Relaxed structures from a DFT study of these cases:
- the reaction [C4H9S]* + Mo(MeCp)(CO)2(NO) → [C4H9S]Mo(MeCp)(CO)(NO)* + CO (Mo(MeCp)(CO)2(NO) = dicarbonyl(methylcyclopentadienyl)(nitrosyl)molybdenum) at a full inhibitor layer of butanethiol (bound by BuSH → C4H9S* + ½ H2; 5.6 per nm²) on bare TiN(100)
- the reaction Mo(MeCp)(CO)2(NO) → O* + C8H7MoNO2* (Mo(MeCp)(CO)2(NO) = dicarbonyl(methylcyclopentadienyl)(nitrosyl)molybdenum) at a full inhibitor layer of butanethiol (bound by BuSH → C4H9S* + ½ H2; 5.6 per nm²) on bare TiN(100)
- dicarbonyl(methylcyclopentadienyl)(nitrosyl)molybdenum adsorbed on a full inhibitor layer of butanethiol (bound by BuSH → C4H9S* + ½ H2; 5.6 per nm²), less one molecule per cell, on bare TiN(100)
- the reaction Mo(MeCp)(CO)2(NO) → O* + C8H7MoNO2* (Mo(MeCp)(CO)2(NO) = dicarbonyl(methylcyclopentadienyl)(nitrosyl)molybdenum) at a full inhibitor layer of butanethiol (bound by BuSH → C4H9S* + ½ H2; 5.6 per nm²), less one molecule per cell, on bare TiN(100)
- the reaction [C4H9S]* + Mo(MeCp)(CO)2(NO) → [C4H9S]Mo(MeCp)(CO)(NO)* + CO (Mo(MeCp)(CO)2(NO) = dicarbonyl(methylcyclopentadienyl)(nitrosyl)molybdenum) at a full inhibitor layer of butanethiol (bound by BuSH → C4H9S* + ½ H2; 5.6 per nm²), less one molecule per cell, on bare TiN(100)

They can include metastable forms and reference structures, such as a clean host or a free molecule. Learned potentials proposed many of the starting structures, and made any amorphous part.

A slab (C48H97MoN81O3S10Ti80), relaxed in r2SCAN+rVV10 with the first 80 atoms held:
320
Lattice="13.3585 0 0 0 13.3585 0 0 0 65" pbc="T T F"
N 0 0 34.661
N 6.679 0 34.661
Ti 4.676 0.668 34.661
Ti 11.355 0.668 34.661
N 2.672 1.336 34.661
N 9.351 1.336 34.661
Ti 0.668 2.004 34.661
Ti 7.347 2.004 34.661
N 5.343 2.672 34.661
N 12.023 2.672 34.661
Ti 3.34 3.34 34.661
Ti 10.019 3.34 34.661
N 1.336 4.008 34.661
N 8.015 4.008 34.661
Ti 6.011 4.676 34.661
Ti 12.691 4.676 34.661
N 4.008 5.343 34.661
N 10.687 5.343 34.661
Ti 2.004 6.011 34.661
Ti 8.683 6.011 34.661
N 0 6.679 34.661
N 6.679 6.679 34.661
Ti 4.676 7.347 34.661
Ti 11.355 7.347 34.661
N 2.672 8.015 34.661
N 9.351 8.015 34.661
Ti 0.668 8.683 34.661
Ti 7.347 8.683 34.661
N 5.343 9.351 34.661
N 12.023 9.351 34.661
Ti 3.34 10.019 34.661
Ti 10.019 10.019 34.661
N 1.336 10.687 34.661
N 8.015 10.687 34.661
Ti 6.011 11.355 34.661
Ti 12.691 11.355 34.661
N 4.008 12.023 34.661
N 10.687 12.023 34.661
Ti 2.004 12.691 34.661
Ti 8.683 12.691 34.661
Ti 0 0 36.773
Ti 6.679 0 36.773
N 4.676 0.668 36.773
N 11.355 0.668 36.773
Ti 2.672 1.336 36.773
Ti 9.351 1.336 36.773
N 0.668 2.004 36.773
N 7.347 2.004 36.773
Ti 5.343 2.672 36.773
Ti 12.023 2.672 36.773
N 3.34 3.34 36.773
N 10.019 3.34 36.773
Ti 1.336 4.008 36.773
Ti 8.015 4.008 36.773
N 6.011 4.676 36.773
N 12.691 4.676 36.773
Ti 4.008 5.343 36.773
Ti 10.687 5.343 36.773
N 2.004 6.011 36.773
N 8.683 6.011 36.773
Ti 0 6.679 36.773
Ti 6.679 6.679 36.773
N 4.676 7.347 36.773
N 11.355 7.347 36.773
Ti 2.672 8.015 36.773
Ti 9.351 8.015 36.773
N 0.668 8.683 36.773
N 7.347 8.683 36.773
Ti 5.343 9.351 36.773
Ti 12.023 9.351 36.773
N 3.34 10.019 36.773
N 10.019 10.019 36.773
Ti 1.336 10.687 36.773
Ti 8.015 10.687 36.773
N 6.011 11.355 36.773
N 12.691 11.355 36.773
Ti 4.008 12.023 36.773
Ti 10.687 12.023 36.773
N 2.004 12.691 36.773
N 8.683 12.691 36.773
H 1.01 10.384 16.224
H 1.215 12.126 16.42
H 12.961 11.411 16.499
C 0.649 11.262 16.766
O 12.229 1.035 17.676
C 0.813 11.057 18.236
C 12.673 0.405 18.532
H 2.837 11.897 18.637
H 12.288 10.013 18.812
C 1.956 11.396 19.009
C 13.249 10.409 19.103
Mo 0.123 12.62 19.923
C 1.744 10.951 20.346
C 0.468 10.342 20.408
N 0.817 0.69 20.805
C 11.794 12.711 20.944
H 2.433 11.065 21.169
H 0.019 9.89 21.278
O 1.319 1.58 21.379
O 10.816 12.718 21.551
N 6.672 0.008 38.928
Ti 4.662 0.66 38.898
Ti 11.366 0.674 38.884
N 2.666 1.344 38.928
N 9.354 1.326 38.929
Ti 0.655 1.997 38.896
Ti 7.358 2.009 38.884
N 5.347 2.662 38.93
N 12.017 2.68 38.927
Ti 3.351 3.345 38.885
Ti 10.005 3.333 38.896
N 1.34 3.998 38.93
N 8.009 4.016 38.927
Ti 5.997 4.669 38.897
Ti 12.703 4.681 38.884
N 10.691 5.333 38.929
N 4.001 5.352 38.928
Ti 1.991 6.005 38.897
Ti 8.694 6.017 38.884
N 6.683 6.669 38.93
N 13.353 6.688 38.927
Ti 11.342 7.34 38.896
Ti 4.687 7.353 38.884
N 2.676 8.006 38.93
N 9.345 8.023 38.926
Ti 0.68 8.689 38.884
Ti 7.334 8.676 38.896
N 12.027 9.341 38.929
N 5.337 9.359 38.928
Ti 3.327 10.012 38.897
Ti 10.03 10.024 38.883
N 1.33 10.695 38.928
N 8.018 10.677 38.93
Ti 12.677 11.348 38.896
Ti 6.021 11.36 38.885
N 4.011 12.012 38.932
N 10.68 12.031 38.926
Ti 2.016 12.695 38.886
Ti 8.668 12.684 38.897
N 0.004 13.349 38.929
N 11.413 0.698 40.917
N 7.406 2.034 40.918
N 3.398 3.371 40.92
N 12.75 4.706 40.918
N 8.743 6.042 40.918
N 4.735 7.377 40.918
N 0.727 8.714 40.917
N 10.078 10.05 40.912
N 6.068 11.383 40.922
N 2.062 12.72 40.921
Ti 6.67 0.025 41.037
N 4.608 0.636 40.955
Ti 9.364 1.314 41.031
Ti 2.663 1.356 41.036
N 0.599 1.972 40.952
Ti 5.356 2.651 41.033
Ti 12.013 2.694 41.035
N 9.95 3.308 40.953
Ti 1.351 3.984 41.032
Ti 8.006 4.03 41.035
N 5.943 4.644 40.954
Ti 10.701 5.321 41.032
Ti 3.999 5.37 41.038
N 1.937 5.98 40.956
Ti 6.695 6.657 41.033
Ti 13.351 6.702 41.036
N 11.287 7.316 40.953
Ti 2.685 7.995 41.034
Ti 9.344 8.037 41.035
N 7.281 8.651 40.956
Ti 12.037 9.329 41.031
Ti 5.335 9.369 41.04
N 3.274 9.988 40.958
Ti 1.327 10.711 41.037
Ti 8.027 10.663 41.031
N 12.621 11.322 40.951
Ti 4.025 11.995 41.035
Ti 10.677 12.046 41.034
N 8.613 12.658 40.952
Ti 0.013 13.336 41.032
S 10.264 0.089 43.168
S 6.263 1.432 43.175
S 2.254 2.745 43.174
S 11.606 4.089 43.172
S 7.601 5.429 43.173
S 3.594 6.779 43.181
S 12.951 8.096 43.171
S 8.968 9.431 43.166
S 4.954 10.739 43.192
S 0.905 12.104 43.171
H 4.086 0.611 43.819
H 0.071 1.923 43.807
H 9.421 3.284 43.818
H 5.415 4.632 43.827
H 1.41 5.967 43.815
H 10.768 7.299 43.829
H 12.085 11.27 43.803
H 8.081 12.635 43.815
H 6.807 8.621 43.887
H 2.796 9.888 43.882
C 5.039 0.757 44.34
C 1.023 2.07 44.331
C 10.376 3.424 44.336
C 6.373 4.767 44.341
C 2.365 6.097 44.336
C 11.729 7.426 44.339
C 13.03 11.439 44.332
C 9.035 12.783 44.333
C 7.783 8.751 44.367
C 3.733 10.121 44.4
H 1.381 1.083 44.632
H 10.729 2.435 44.636
H 6.723 3.776 44.637
H 2.716 5.102 44.617
H 12.077 6.43 44.623
H 8.146 7.758 44.639
H 9.393 11.797 44.636
H 5.402 13.13 44.634
H 0.039 10.463 44.654
H 4.125 9.185 44.805
H 3.12 12.07 44.985
H 8.438 1.292 45.203
H 4.442 2.62 45.22
H 0.431 3.938 45.2
H 9.796 5.295 45.212
H 5.804 6.638 45.229
H 11.155 9.284 45.245
H 12.388 13.307 45.173
H 1.797 7.953 45.265
H 7.212 10.598 45.297
C 8.869 0.342 45.534
C 4.865 1.665 45.549
C 0.849 2.983 45.534
C 10.215 4.339 45.541
C 6.221 5.678 45.55
C 3.512 11.176 45.475
C 12.833 12.369 45.519
C 2.195 6.977 45.566
C 11.588 8.327 45.556
C 7.68 9.652 45.588
H 9.858 0.57 45.948
H 8.691 9.894 45.938
H 4.483 11.45 45.904
H 0.453 12.62 45.942
H 5.852 1.886 45.973
H 1.836 3.201 45.96
H 11.205 4.554 45.96
H 7.214 5.888 45.965
H 3.178 7.158 46.017
H 12.585 8.547 45.956
H 0.296 6.151 46.136
H 2.993 0.831 46.216
H 12.331 2.163 46.189
H 8.341 3.521 46.208
H 4.348 4.865 46.224
H 1.717 10.211 46.199
H 10.975 11.521 46.195
H 7.011 12.855 46.215
H 9.736 7.488 46.257
H 5.879 8.797 46.391
C 3.981 1.057 46.635
C 13.32 2.374 46.612
C 9.333 3.729 46.625
C 5.345 5.064 46.635
C 1.274 6.332 46.596
C 2.573 10.76 46.609
C 11.965 11.748 46.607
C 8.002 13.084 46.626
C 10.736 7.701 46.654
C 6.899 9.013 46.729
H 4.403 0.096 46.95
H 0.373 1.404 46.91
H 9.746 2.758 46.918
H 5.755 4.088 46.915
H 1.669 5.345 46.857
H 11.163 6.731 46.93
H 12.396 10.786 46.903
H 8.434 12.124 46.924
H 7.348 8.044 46.974
H 2.161 11.665 47.067
H 3.691 9.021 47.291
H 11.391 0.246 47.583
H 7.421 1.584 47.594
H 3.412 2.933 47.574
H 12.754 4.233 47.586
H 8.781 5.59 47.603
H 4.809 6.917 47.638
H 0.744 8.16 47.641
H 10.195 9.552 47.655
C 3.26 9.941 47.692
C 13.174 3.258 47.844
H 6.397 10.85 47.769
C 11.82 12.632 47.839
C 7.858 0.616 47.853
C 3.832 1.963 47.85
C 9.199 4.613 47.857
C 5.228 5.936 47.877
C 1.103 7.152 47.865
C 10.622 8.575 47.895
C 6.858 9.882 47.978
H 4.071 10.517 48.142
H 8.83 0.808 48.313
H 4.802 2.15 48.32
H 0.785 3.434 48.317
H 10.173 4.786 48.323
H 6.207 6.102 48.333
H 11.604 8.748 48.343
H 12.791 12.816 48.305
H 2.052 7.253 48.395
H 7.866 10.071 48.354
H 0.387 6.685 48.545
H 2.567 9.661 48.486
H 7.218 0.152 48.607
H 3.178 1.517 48.602
H 12.519 2.797 48.587
H 8.547 4.155 48.605
H 4.583 5.473 48.628
H 11.173 12.168 48.587
H 9.986 8.109 48.652
H 6.287 9.404 48.776

A slab (C48H97MoN81O3S10Ti80), relaxed in r2SCAN+rVV10 with the first 80 atoms held:
320
Lattice="13.3585 0 0 0 13.3585 0 0 0 65" pbc="T T F"
N 0 0 34.133
N 6.679 0 34.133
Ti 4.676 0.668 34.133
Ti 11.355 0.668 34.133
N 2.672 1.336 34.133
N 9.351 1.336 34.133
Ti 0.668 2.004 34.133
Ti 7.347 2.004 34.133
N 5.343 2.672 34.133
N 12.023 2.672 34.133
Ti 3.34 3.34 34.133
Ti 10.019 3.34 34.133
N 1.336 4.008 34.133
N 8.015 4.008 34.133
Ti 6.011 4.676 34.133
Ti 12.691 4.676 34.133
N 4.008 5.343 34.133
N 10.687 5.343 34.133
Ti 2.004 6.011 34.133
Ti 8.683 6.011 34.133
N 0 6.679 34.133
N 6.679 6.679 34.133
Ti 4.676 7.347 34.133
Ti 11.355 7.347 34.133
N 2.672 8.015 34.133
N 9.351 8.015 34.133
Ti 0.668 8.683 34.133
Ti 7.347 8.683 34.133
N 5.343 9.351 34.133
N 12.023 9.351 34.133
Ti 3.34 10.019 34.133
Ti 10.019 10.019 34.133
N 1.336 10.687 34.133
N 8.015 10.687 34.133
Ti 6.011 11.355 34.133
Ti 12.691 11.355 34.133
N 4.008 12.023 34.133
N 10.687 12.023 34.133
Ti 2.004 12.691 34.133
Ti 8.683 12.691 34.133
Ti 0 0 36.245
Ti 6.679 0 36.245
N 4.676 0.668 36.245
N 11.355 0.668 36.245
Ti 2.672 1.336 36.245
Ti 9.351 1.336 36.245
N 0.668 2.004 36.245
N 7.347 2.004 36.245
Ti 5.343 2.672 36.245
Ti 12.023 2.672 36.245
N 3.34 3.34 36.245
N 10.019 3.34 36.245
Ti 1.336 4.008 36.245
Ti 8.015 4.008 36.245
N 6.011 4.676 36.245
N 12.691 4.676 36.245
Ti 4.008 5.343 36.245
Ti 10.687 5.343 36.245
N 2.004 6.011 36.245
N 8.683 6.011 36.245
Ti 0 6.679 36.245
Ti 6.679 6.679 36.245
N 4.676 7.347 36.245
N 11.355 7.347 36.245
Ti 2.672 8.015 36.245
Ti 9.351 8.015 36.245
N 0.668 8.683 36.245
N 7.347 8.683 36.245
Ti 5.343 9.351 36.245
Ti 12.023 9.351 36.245
N 3.34 10.019 36.245
N 10.019 10.019 36.245
Ti 1.336 10.687 36.245
Ti 8.015 10.687 36.245
N 6.011 11.355 36.245
N 12.691 11.355 36.245
Ti 4.008 12.023 36.245
Ti 10.687 12.023 36.245
N 2.004 12.691 36.245
N 8.683 12.691 36.245
H 0.423 10.938 16.921
O 0.732 1.537 17.764
C 0.775 10.769 17.927
H 2.858 11.597 17.888
H 11.438 10.06 18.085
C 2.062 11.122 18.439
C 0.621 0.632 18.467
H 12.11 8.491 18.526
C 12.033 9.536 18.833
C 0.037 10.132 18.96
Mo 0.485 12.399 19.631
H 11.496 9.567 19.781
C 2.113 10.702 19.791
C 11.908 12.739 19.839
O 10.771 12.874 19.964
C 0.865 10.096 20.115
H 2.949 10.823 20.463
N 0.889 0.002 21.117
H 0.595 9.665 21.068
O 1.197 0.574 22.092
N 6.673 0.008 38.399
Ti 4.662 0.661 38.368
Ti 11.366 0.673 38.356
N 2.666 1.344 38.399
N 9.355 1.326 38.402
Ti 0.655 1.997 38.368
Ti 7.359 2.009 38.356
N 5.347 2.662 38.402
N 12.016 2.68 38.399
Ti 3.351 3.345 38.356
Ti 10.006 3.333 38.368
N 1.34 3.998 38.402
N 8.009 4.016 38.399
Ti 5.998 4.668 38.368
Ti 12.702 4.681 38.356
N 10.691 5.333 38.402
N 4.001 5.352 38.399
Ti 1.99 6.004 38.368
Ti 8.694 6.017 38.356
N 6.683 6.669 38.402
N 13.352 6.688 38.399
Ti 11.341 7.34 38.368
Ti 4.687 7.353 38.356
N 2.675 8.005 38.402
N 9.345 8.023 38.399
Ti 0.679 8.688 38.356
Ti 7.334 8.676 38.368
N 12.026 9.341 38.402
N 5.337 9.359 38.399
Ti 3.326 10.012 38.368
Ti 10.03 10.024 38.356
N 1.33 10.695 38.399
N 8.019 10.677 38.402
Ti 12.677 11.348 38.368
Ti 6.023 11.36 38.356
N 4.011 12.013 38.402
N 10.681 12.031 38.399
Ti 2.015 12.696 38.356
Ti 8.67 12.684 38.368
N 0.004 13.349 38.402
N 4.608 0.636 40.425
N 11.413 0.698 40.39
N 0.6 1.972 40.425
N 7.406 2.034 40.39
N 9.951 3.308 40.425
N 3.398 3.37 40.39
N 5.943 4.644 40.425
N 12.749 4.705 40.39
N 1.936 5.979 40.425
N 8.742 6.041 40.39
N 11.287 7.315 40.425
N 4.734 7.377 40.39
N 0.727 8.713 40.39
N 7.279 8.651 40.425
N 3.272 9.987 40.425
N 10.078 10.049 40.39
N 12.623 11.323 40.425
N 6.07 11.385 40.39
N 2.062 12.721 40.39
N 8.615 12.659 40.425
Ti 6.67 0.023 40.508
Ti 9.365 1.313 40.504
Ti 2.663 1.359 40.508
Ti 5.358 2.649 40.504
Ti 12.014 2.694 40.508
Ti 1.35 3.985 40.504
Ti 8.006 4.03 40.508
Ti 10.701 5.32 40.504
Ti 3.999 5.366 40.508
Ti 6.693 6.656 40.504
Ti 13.35 6.702 40.508
Ti 2.686 7.992 40.504
Ti 9.342 8.038 40.508
Ti 12.037 9.328 40.504
Ti 5.335 9.374 40.508
Ti 1.327 10.71 40.508
Ti 8.029 10.664 40.504
Ti 4.022 12 40.504
Ti 10.678 12.045 40.508
Ti 0.014 13.336 40.504
S 10.274 0.08 42.646
S 6.266 1.415 42.646
S 2.259 2.751 42.646
S 11.61 4.087 42.646
S 7.602 5.423 42.646
S 3.595 6.759 42.646
S 12.946 8.095 42.646
S 8.938 9.431 42.646
S 4.93 10.766 42.646
S 0.923 12.102 42.646
H 4.085 0.603 43.295
H 0.078 1.939 43.295
H 9.429 3.274 43.295
H 5.421 4.61 43.295
H 1.413 5.946 43.295
H 10.764 7.282 43.295
H 6.757 8.618 43.295
H 2.749 9.954 43.295
H 12.1 11.29 43.295
H 8.093 12.625 43.295
C 5.04 0.746 43.813
C 1.033 2.082 43.813
C 10.384 3.418 43.813
C 6.376 4.754 43.813
C 2.369 6.09 43.813
C 11.719 7.426 43.813
C 7.712 8.762 43.813
C 3.704 10.097 43.813
C 13.055 11.433 43.813
C 9.048 12.769 43.813
H 1.389 1.094 44.112
H 10.74 2.43 44.112
H 6.733 3.766 44.112
H 2.725 5.102 44.112
H 12.076 6.438 44.112
H 8.068 7.773 44.112
H 4.061 9.109 44.112
H 0.053 10.445 44.112
H 9.404 11.781 44.112
H 5.397 13.117 44.112
H 8.462 1.28 44.689
H 4.455 2.616 44.689
H 0.447 3.951 44.689
H 9.798 5.287 44.689
H 5.791 6.623 44.689
H 1.783 7.959 44.689
H 11.134 9.295 44.689
H 7.126 10.631 44.689
H 3.119 11.967 44.689
H 12.47 13.302 44.689
C 8.883 0.324 45.017
C 4.876 1.66 45.017
C 0.868 2.996 45.017
C 10.219 4.332 45.017
C 6.212 5.668 45.017
C 2.204 7.004 45.017
C 11.555 8.339 45.017
C 7.547 9.675 45.017
C 3.54 11.011 45.017
C 12.891 12.347 45.017
H 9.872 0.542 45.438
H 5.865 1.878 45.438
H 1.857 3.214 45.438
H 11.208 4.549 45.438
H 7.201 5.885 45.438
H 3.193 7.221 45.438
H 12.544 8.557 45.438
H 8.536 9.893 45.438
H 4.529 11.229 45.438
H 0.521 12.565 45.438
H 3.004 0.835 45.681
H 12.355 2.171 45.681
H 8.347 3.506 45.681
H 4.34 4.842 45.681
H 0.332 6.178 45.681
H 9.683 7.514 45.681
H 5.676 8.85 45.681
H 1.668 10.186 45.681
H 11.019 11.522 45.682
H 7.011 12.858 45.681
C 3.995 1.048 46.1
C 13.346 2.383 46.1
C 9.338 3.719 46.1
C 5.331 5.055 46.1
C 1.323 6.391 46.1
C 10.674 7.727 46.1
C 6.666 9.063 46.1
C 2.659 10.399 46.1
C 12.01 11.734 46.1
C 8.002 13.07 46.1
H 4.411 0.079 46.395
H 0.403 1.414 46.395
H 9.754 2.75 46.395
H 5.747 4.086 46.395
H 1.739 5.422 46.395
H 11.09 6.758 46.395
H 7.083 8.094 46.395
H 3.075 9.43 46.395
H 12.426 10.765 46.395
H 8.418 12.101 46.395
H 11.446 0.235 47.076
H 7.438 1.571 47.075
H 3.43 2.906 47.075
H 12.782 4.242 47.075
H 8.774 5.578 47.075
H 4.766 6.914 47.075
H 0.759 8.25 47.075
H 10.11 9.586 47.075
H 6.102 10.922 47.075
H 2.095 12.258 47.075
C 7.862 0.596 47.332
C 3.854 1.932 47.331
C 13.205 3.268 47.331
C 9.198 4.604 47.331
C 5.19 5.94 47.331
C 1.182 7.276 47.331
C 10.533 8.611 47.331
C 6.526 9.947 47.331
C 2.518 11.283 47.331
C 11.87 12.619 47.332
H 8.834 0.775 47.799
H 4.826 2.111 47.798
H 0.819 3.447 47.798
H 10.17 4.782 47.798
H 6.162 6.118 47.798
H 2.155 7.454 47.798
H 11.506 8.79 47.798
H 7.498 10.126 47.799
H 3.49 11.462 47.798
H 12.842 12.797 47.798
H 7.212 0.135 48.079
H 3.205 1.471 48.079
H 12.556 2.807 48.079
H 8.548 4.142 48.079
H 4.54 5.478 48.079
H 0.533 6.814 48.079
H 9.884 8.15 48.079
H 5.876 9.486 48.079
H 1.868 10.822 48.079
H 11.22 12.158 48.079

A slab (C44H88MoN81O3S9Ti80), relaxed in r2SCAN+rVV10 with the first 80 atoms held:
306
Lattice="13.3585 0 0 0 13.3585 0 0 0 32.5" pbc="T T F"
N 0 0 6
N 6.679 0 6
Ti 4.676 0.668 6
Ti 11.355 0.668 6
N 2.672 1.336 6
N 9.351 1.336 6
Ti 0.668 2.004 6
Ti 7.347 2.004 6
N 5.343 2.672 6
N 12.023 2.672 6
Ti 3.34 3.34 6
Ti 10.019 3.34 6
N 1.336 4.008 6
N 8.015 4.008 6
Ti 6.011 4.676 6
Ti 12.691 4.676 6
N 4.008 5.343 6
N 10.687 5.343 6
Ti 2.004 6.011 6
Ti 8.683 6.011 6
N 0 6.679 6
N 6.679 6.679 6
Ti 4.676 7.347 6
Ti 11.355 7.347 6
N 2.672 8.015 6
N 9.351 8.015 6
Ti 0.668 8.683 6
Ti 7.347 8.683 6
N 5.343 9.351 6
N 12.023 9.351 6
Ti 3.34 10.019 6
Ti 10.019 10.019 6
N 1.336 10.687 6
N 8.015 10.687 6
Ti 6.011 11.355 6
Ti 12.691 11.355 6
N 4.008 12.023 6
N 10.687 12.023 6
Ti 2.004 12.691 6
Ti 8.683 12.691 6
Ti 0 0 8.112
Ti 6.679 0 8.112
N 4.676 0.668 8.112
N 11.355 0.668 8.112
Ti 2.672 1.336 8.112
Ti 9.351 1.336 8.112
N 0.668 2.004 8.112
N 7.347 2.004 8.112
Ti 5.343 2.672 8.112
Ti 12.023 2.672 8.112
N 3.34 3.34 8.112
N 10.019 3.34 8.112
Ti 1.336 4.008 8.112
Ti 8.015 4.008 8.112
N 6.011 4.676 8.112
N 12.691 4.676 8.112
Ti 4.008 5.343 8.112
Ti 10.687 5.343 8.112
N 2.004 6.011 8.112
N 8.683 6.011 8.112
Ti 0 6.679 8.112
Ti 6.679 6.679 8.112
N 4.676 7.347 8.112
N 11.355 7.347 8.112
Ti 2.672 8.015 8.112
Ti 9.351 8.015 8.112
N 0.668 8.683 8.112
N 7.347 8.683 8.112
Ti 5.343 9.351 8.112
Ti 12.023 9.351 8.112
N 3.34 10.019 8.112
N 10.019 10.019 8.112
Ti 1.336 10.687 8.112
Ti 8.015 10.687 8.112
N 6.011 11.355 8.112
N 12.691 11.355 8.112
Ti 4.008 12.023 8.112
Ti 10.687 12.023 8.112
N 2.004 12.691 8.112
N 8.683 12.691 8.112
Ti 4.695 0.655 10.212
Ti 11.374 0.672 10.217
N 2.678 1.336 10.234
Ti 0.652 1.997 10.209
Ti 7.363 2.022 10.241
Ti 10.023 3.321 10.246
Ti 5.997 4.662 10.244
Ti 12.7 4.686 10.221
N 10.681 5.347 10.239
Ti 1.982 6.004 10.239
Ti 8.664 6.025 10.21
Ti 4.682 7.335 10.239
Ti 11.337 7.373 10.22
Ti 0.677 8.689 10.223
Ti 7.329 8.678 10.236
Ti 3.332 10 10.23
Ti 10.023 10.033 10.221
Ti 12.676 11.345 10.23
Ti 6.027 11.357 10.222
Ti 2.019 12.666 10.202
Ti 8.674 12.7 10.244
N 6.686 0.012 10.268
N 9.361 1.331 10.278
N 5.343 2.666 10.273
N 12.026 2.68 10.259
Ti 3.339 3.36 10.255
N 1.329 4.001 10.274
N 8.016 4.015 10.276
N 3.994 5.346 10.281
N 6.672 6.669 10.273
N 13.344 6.692 10.265
N 2.673 7.998 10.272
N 9.337 8.032 10.262
N 5.336 9.352 10.269
N 12.024 9.351 10.264
N 1.331 10.685 10.263
N 8.019 10.684 10.269
N 4.019 12.004 10.257
N 10.683 12.036 10.268
N 0.012 13.342 10.26
N 4.624 0.62 12.244
N 11.445 0.695 12.244
Ti 2.692 1.334 12.213
N 0.713 1.936 12.243
Ti 10.678 5.349 12.222
N 8.725 6.056 12.241
N 2.079 12.698 12.223
N 7.421 2.039 12.298
N 5.941 4.64 12.31
N 12.651 4.745 12.285
N 1.908 5.981 12.296
N 11.277 7.341 12.28
N 4.725 7.372 12.275
N 0.717 8.709 12.263
N 7.277 8.653 12.296
N 3.273 9.979 12.291
N 10.075 10.058 12.255
N 12.629 11.329 12.296
N 6.072 11.385 12.257
N 8.619 12.667 12.299
Ti 6.668 0.038 12.371
Ti 9.389 1.336 12.388
Ti 5.349 2.664 12.386
Ti 12.061 2.667 12.372
N 3.325 3.327 12.445
N 10.037 3.347 12.422
Ti 1.276 4 12.364
Ti 8.024 4.025 12.393
Ti 3.972 5.334 12.399
Ti 6.692 6.645 12.379
Ti 13.324 6.724 12.366
Ti 2.684 7.981 12.371
Ti 9.327 8.06 12.368
Ti 12.031 9.339 12.375
Ti 5.336 9.367 12.379
Ti 1.331 10.706 12.369
Ti 8.025 10.681 12.376
Ti 4.031 11.978 12.356
Ti 10.683 12.054 12.377
Ti 0.035 13.318 12.364
S 10.296 0.124 14.493
S 6.061 1.451 14.531
S 13.306 3.008 14.529
S 7.676 5.408 14.546
S 3.583 6.699 14.531
S 12.919 8.167 14.547
S 8.923 9.491 14.514
S 4.92 10.777 14.515
S 0.974 12.164 14.487
H 3.905 0.394 14.687
H 12.02 4.994 14.92
H 1.377 5.913 15.122
H 2.741 9.94 15.145
H 10.388 3.204 15.232
H 5.532 4.555 15.23
H 10.715 7.435 15.247
H 6.743 8.693 15.189
H 12.14 11.467 15.218
H 8.092 12.737 15.167
C 4.574 0.888 15.407
H 3.614 2.817 15.413
C 12.295 4.131 15.538
C 6.483 4.728 15.745
C 2.326 6.018 15.66
C 7.699 8.851 15.7
C 3.692 10.091 15.67
C 13.108 11.611 15.709
C 9.045 12.913 15.678
C 11.674 7.599 15.753
H 1.883 1.133 15.963
H 2.658 5.018 15.951
H 8.058 7.872 16.025
H 4.056 9.104 15.966
H 4.883 0.113 16.112
C 3.839 2.01 16.124
C 11.055 3.422 16.072
H 6.861 3.753 16.063
H 12.017 6.639 16.139
H 0.079 10.634 16.072
H 9.386 11.951 16.068
H 12.659 0.22 16.442
H 8.464 1.5 16.37
H 12.927 4.498 16.351
H 11.355 2.449 16.476
H 11.094 9.516 16.542
H 7.111 10.744 16.531
H 5.914 6.621 16.579
H 1.789 7.89 16.55
H 3.056 11.936 16.563
C 8.89 0.581 16.79
C 2.541 1.511 16.751
H 10.099 5.222 16.792
C 13.003 12.618 16.845
H 4.492 2.441 16.892
H 1.576 3.435 16.887
C 6.288 5.655 16.934
C 2.166 6.917 16.879
C 11.516 8.575 16.91
C 7.535 9.797 16.882
C 3.508 10.992 16.883
C 10.3 4.205 17.146
H 9.88 0.843 17.179
H 9.318 3.739 17.282
H 3.154 7.093 17.32
H 12.509 8.808 17.315
H 8.523 10.03 17.296
H 4.489 11.239 17.304
H 0.643 12.793 17.26
H 2.762 0.661 17.404
H 7.258 5.843 17.411
C 1.816 2.59 17.535
H 4.348 4.908 17.482
H 0.238 6.21 17.514
H 1.657 10.114 17.539
H 11.069 11.985 17.547
H 7.045 13.133 17.547
H 9.646 7.782 17.625
H 5.664 8.99 17.57
C 8.021 0.082 17.935
H 0.869 2.223 17.943
C 1.238 6.338 17.942
C 5.317 5.084 17.963
C 10.643 8.005 18.023
C 6.656 9.212 17.982
C 2.644 10.343 17.958
C 12.072 12.152 17.957
H 1.584 5.335 18.218
H 3.083 9.38 18.24
H 5.673 4.102 18.298
H 11.061 7.047 18.35
H 7.071 8.25 18.301
H 12.412 11.18 18.331
H 2.434 2.96 18.361
H 12.004 4.712 18.416
H 8.477 12.541 18.366
C 11.022 4.236 18.488
H 7.289 2.002 18.626
O 4.828 0.223 18.67
H 11.681 0.773 18.752
H 11.179 3.221 18.863
H 4.796 6.99 18.862
H 0.78 8.208 18.944
H 10.122 9.912 18.926
H 6.109 11.106 18.899
C 7.842 1.141 19.013
H 2.07 12.188 18.953
C 12.002 13.147 19.106
H 10.447 4.781 19.239
C 5.138 5.998 19.168
C 1.144 7.208 19.189
C 10.527 8.94 19.22
C 6.523 10.136 19.186
C 2.488 11.208 19.202
H 8.811 1.503 19.369
H 7.498 10.321 19.645
H 12.985 13.27 19.571
N 4.543 0.644 19.726
H 6.08 6.125 19.707
H 2.123 7.321 19.663
H 11.507 9.118 19.671
H 3.452 11.377 19.687
H 7.295 0.755 19.876
H 4.409 5.591 19.872
H 0.462 6.775 19.925
H 5.872 9.704 19.95
H 1.823 10.734 19.93
H 11.304 12.827 19.882
H 9.874 8.526 19.99
H 1.277 1.709 20.117
H 2.142 4.312 20.395
C 1.72 1.638 21.099
O 6.114 3.617 21.212
C 5.37 2.739 21.255
Mo 4.052 1.273 21.353
C 2.15 4.177 21.477
H 1.578 12.811 21.557
C 2.234 2.732 21.846
C 1.874 0.445 21.861
H 1.227 4.611 21.871
H 2.985 4.746 21.888
C 5.43 0.156 22.225
O 6.203 12.836 22.74
C 2.495 0.797 23.085
C 2.72 2.199 23.083
H 2.758 0.114 23.879
H 3.16 2.774 23.884
